Relaxed surfaces of Ac2BiO2 (Cmce)

Miller indices refer to the conventional cell with roughly a = 14.8 Å, b = 6.0 Å, c = 11.9 Å. A slab's termination, or an adsorbate's site, needn't be the most stable one. Unless it was free, the lattice is the bulk crystal's, which may come from another functional.

A (312) slab (32 Ac, 16 Bi and 32 O atoms), relaxed in r2SCAN with the first 40 atoms held:
80
Lattice="11.6397 0 0 -2.3888 14.1147 0 0 0 27.1147" pbc="T T F"
O 9.281 9.208 11.106
O -0.127 12.715 11.14
O 4.519 2.09 11.2
O 6.912 5.641 11.166
Bi 1.351 6.886 11.68
Ac 4.974 6.939 11.896
Ac 7.287 10.466 11.895
Bi 3.664 10.684 11.853
Ac 6.513 3.333 12.013
Ac 2.576 3.37 11.954
Ac 8.911 6.901 11.955
Ac -0.416 10.428 11.953
Ac 1.812 13.92 12.014
Ac -2.126 13.958 11.955
Bi 5.434 13.702 12.056
Bi 10.136 3.386 12.229
O 4.575 4.63 12.743
O 6.968 8.181 12.709
O 2.207 1.063 12.803
O 9.225 11.671 12.769
O 4.655 7.154 14.312
O 6.888 10.66 14.346
O 11.534 0.036 14.406
O 2.287 3.587 14.371
Bi 8.366 4.832 14.886
Ac 0.349 4.884 15.102
Ac 2.662 8.411 15.101
Bi -0.961 8.63 15.059
Ac 1.888 1.278 15.219
Ac 9.59 1.316 15.16
Ac 4.286 4.847 15.16
Ac 6.599 8.374 15.159
Ac 4.889 11.904 15.161
Ac 8.826 11.866 15.22
Bi 0.809 11.648 15.262
Bi 5.511 1.331 15.435
O -0.05 2.576 15.949
O 2.343 6.127 15.915
O 4.6 9.617 15.974
O 6.832 13.124 16.009
O -0.199 7.706 7.98
O 2.206 11.257 7.996
O 6.805 0.699 8.061
O 9.075 4.186 8.086
Ac 1.826 8.943 8.638
Bi 8.298 12.889 8.61
Ac -0.562 5.43 8.707
Ac 9.539 9.031 8.732
Ac 0.23 12.505 8.748
Ac 4.15 12.472 8.7
Bi 0.772 1.626 8.799
Ac 4.846 1.885 8.814
Ac 8.762 1.896 8.804
Ac 7.178 5.488 8.806
Bi 5.684 9.148 8.898
Bi 2.956 5.517 9.163
O 9.144 6.716 9.495
O -0.096 10.209 9.485
O 6.747 3.191 9.552
O 2.173 13.756 9.552
O 9.357 1.501 17.62
O 0.115 5.026 17.563
O 2.3 8.576 17.563
O 4.569 12.123 17.63
Bi 3.906 2.7 17.952
Bi -1.211 13.183 18.216
Ac -0.316 2.729 18.309
Ac 2.016 6.332 18.301
Ac 9.739 6.321 18.31
Bi 6.09 6.591 18.315
Ac 7.424 2.787 18.408
Ac 4.243 9.827 18.367
Ac 0.323 9.86 18.414
Ac 6.573 13.301 18.383
Bi 7.815 9.443 18.505
Ac 2.647 13.389 18.476
O 9.427 4.031 19.029
O 7.061 0.511 19.135
O 0.057 7.519 19.053
O 2.267 11.075 19.118

A (311) slab (24 Ac, 12 Bi and 24 O atoms), relaxed in r2SCAN:
60
Lattice="11.6397 0 0 4.6254 12.4792 0 0 0 26.5716" pbc="T T F"
O 9.228 0.711 8.109
Ac 7.427 2.239 8.394
Bi 2.998 2.657 8.611
Ac 11.157 1.926 8.792
O 9.372 3.419 8.891
O 11.432 10.028 8.865
Bi 5.429 11 9.282
Ac 9.517 11.425 9.338
Ac 13.417 11.236 9.404
O 6.847 0.333 9.733
O 9.312 6.704 9.747
Bi 3.756 8.295 9.844
Ac 11.207 8 10.126
Ac 7.317 8.025 10.17
O 6.954 3.18 10.518
O 9.245 9.464 10.641
Bi 12.979 4.512 10.739
Ac 4.957 4.606 10.982
Ac 9.013 4.644 10.955
O 6.963 5.999 11.408
O 9.229 12.239 11.556
Ac 2.614 1.201 11.914
Bi 10.231 1.036 12.091
Ac 6.57 1.205 12.054
O 4.626 2.609 12.386
O 6.939 8.847 12.415
Ac 4.913 10.288 12.813
Bi 12.481 10.046 12.98
Ac 8.86 10.248 13.003
O 4.615 5.454 13.235
O 6.873 11.672 13.337
Ac 2.628 6.879 13.569
Bi 10.647 7.08 13.592
Ac 6.574 6.839 13.758
O 2.236 2.038 14.186
O 4.548 8.279 14.156
Ac 11.932 3.442 14.518
Bi 8.271 3.611 14.48
Ac 4.248 3.446 14.657
O 2.258 4.888 15.016
O 4.524 11.128 15.163
Ac 1.905 0.041 15.59
Ac 9.489 0.003 15.617
Bi 5.523 0.135 15.833
O 13.882 7.662 15.93
O 11.548 1.467 16.054
Ac 4.171 9.101 16.402
Ac 11.921 9.127 16.446
Bi 7.731 8.831 16.728
O 11.655 4.314 16.838
O 13.815 10.422 16.825
Ac 13.61 5.701 17.233
Ac 9.71 5.89 17.168
Bi 6.059 6.126 17.29
O 9.13 1.228 17.681
O 11.695 7.098 17.707
Ac 7.345 2.721 17.78
Bi 3.864 1.99 17.961
Ac 11.075 2.408 18.177
O 9.274 3.936 18.463

A (310) slab (24 Ac, 12 Bi and 24 O atoms), relaxed in r2SCAN:
60
Lattice="11.6397 0 0 0 11.8842 0 0 0 27.2528" pbc="T T F"
Ac 7.424 10.43 8.078
O 9.243 8.94 8.245
Bi 3.066 10.727 8.16
O 9.356 11.791 8.2
Ac 11.165 10.308 8.515
Bi 1.404 1.258 9.594
O 6.817 6.155 9.85
Ac 5.029 1.43 9.851
Ac 8.966 1.556 9.928
O 7.015 2.826 9.851
Ac 4.864 7.524 9.872
O 6.846 8.983 9.887
O 7.019 11.861 9.901
Bi 0.779 7.134 10.001
Ac 8.787 7.419 10.04
Bi 10.657 4.621 11.437
O 4.62 2.994 11.636
Ac 6.602 4.479 11.558
O 4.516 5.953 11.637
Ac 2.58 4.419 11.67
Ac 2.631 10.406 11.737
O 4.594 8.895 11.804
O 4.662 11.882 11.777
Ac 6.572 10.402 11.911
Bi 10.182 10.456 12.006
Bi 8.325 1.408 13.449
Ac 0.354 1.431 13.553
O 2.304 2.949 13.583
O 2.241 5.925 13.593
Ac 0.261 7.455 13.587
Ac 4.288 1.513 13.666
Ac 4.196 7.374 13.699
O 2.245 8.891 13.67
O 2.308 11.868 13.66
Bi 7.863 7.35 13.804
Bi 6.007 4.514 15.246
Ac 9.617 4.46 15.342
O 11.594 2.953 15.449
Ac 1.919 4.464 15.516
O 11.527 5.94 15.476
O 0.034 0.011 15.616
O 11.569 8.936 15.617
Ac 1.969 10.361 15.583
Ac 9.587 10.421 15.695
Bi 5.532 10.563 15.816
Ac 7.402 1.476 17.213
Bi 3.77 1.192 17.252
Ac 7.223 7.498 17.325
O 9.372 0.212 17.403
Ac 11.325 1.582 17.381
O 9.343 3.041 17.366
O 9.17 5.919 17.352
Ac 11.16 7.372 17.402
O 9.174 8.768 17.402
Bi 3.145 7.2 17.659
Ac 5.024 4.366 18.738
O 6.946 2.998 19.008
Bi 1.483 4.785 19.093
O 6.833 5.848 19.053
Ac 8.765 4.488 19.175

A (112) slab (24 Ac, 12 Bi and 24 O atoms), relaxed in r2SCAN with the first 24 atoms held:
60
Lattice="7.9811 0 0 -3.4839 16.2658 0 0 0 27.7141" pbc="T T F"
Bi 1.818 4.034 11.481
Bi 2.943 8.335 11.7
Bi 3.803 11.723 11.957
Bi -3.054 16.023 12.176
O 4.571 0.943 12.848
O 5.71 5.07 12.783
O -1.198 9.086 12.837
O -0.089 13.092 12.902
Ac 6.32 2.689 13.156
Ac -0.537 6.754 13.155
Ac 0.546 10.752 13.231
Ac 1.67 14.817 13.23
Ac 2.827 1.449 14.484
Ac 3.951 5.514 14.483
Ac 5.034 9.511 14.559
Ac -1.823 13.576 14.558
O 4.586 3.174 14.812
O 5.695 7.18 14.877
O -1.213 11.196 14.931
O -0.074 15.323 14.866
Bi 7.551 0.243 15.539
Bi 0.694 4.543 15.757
Bi 1.555 7.931 16.014
Bi 2.679 12.231 16.233
Bi 2.6 3.815 8.452
O 6.808 4.841 8.786
O -0.017 8.843 8.783
O 5.632 0.633 8.87
O 1.083 12.766 8.874
Ac 7.245 2.453 8.975
Bi -2.247 15.856 8.999
Ac 0.474 6.446 9.079
Ac 2.611 14.641 9.138
Ac 1.58 10.515 9.219
Ac 5.069 5.212 10.41
Ac 3.914 1.171 10.453
Ac -1.775 9.253 10.485
Ac -0.68 13.329 10.529
O 5.742 2.887 10.789
O -1.16 6.978 10.776
O -0.073 10.93 10.824
O 1.053 14.976 10.883
O 3.445 1.29 16.831
O 4.57 5.336 16.89
O 5.657 9.287 16.938
O -1.244 13.379 16.925
Ac 5.177 2.937 17.185
Ac 6.272 7.012 17.23
Ac -0.571 11.054 17.304
Ac 0.584 15.095 17.261
Ac 2.918 5.751 18.496
Ac 1.886 1.624 18.576
Ac 4.023 9.82 18.636
Bi 6.744 0.41 18.715
Ac -2.748 13.813 18.739
O 3.415 3.5 18.84
O -1.135 15.633 18.844
O 4.515 7.423 18.931
O -2.311 11.425 18.928
Bi 1.898 12.451 19.263
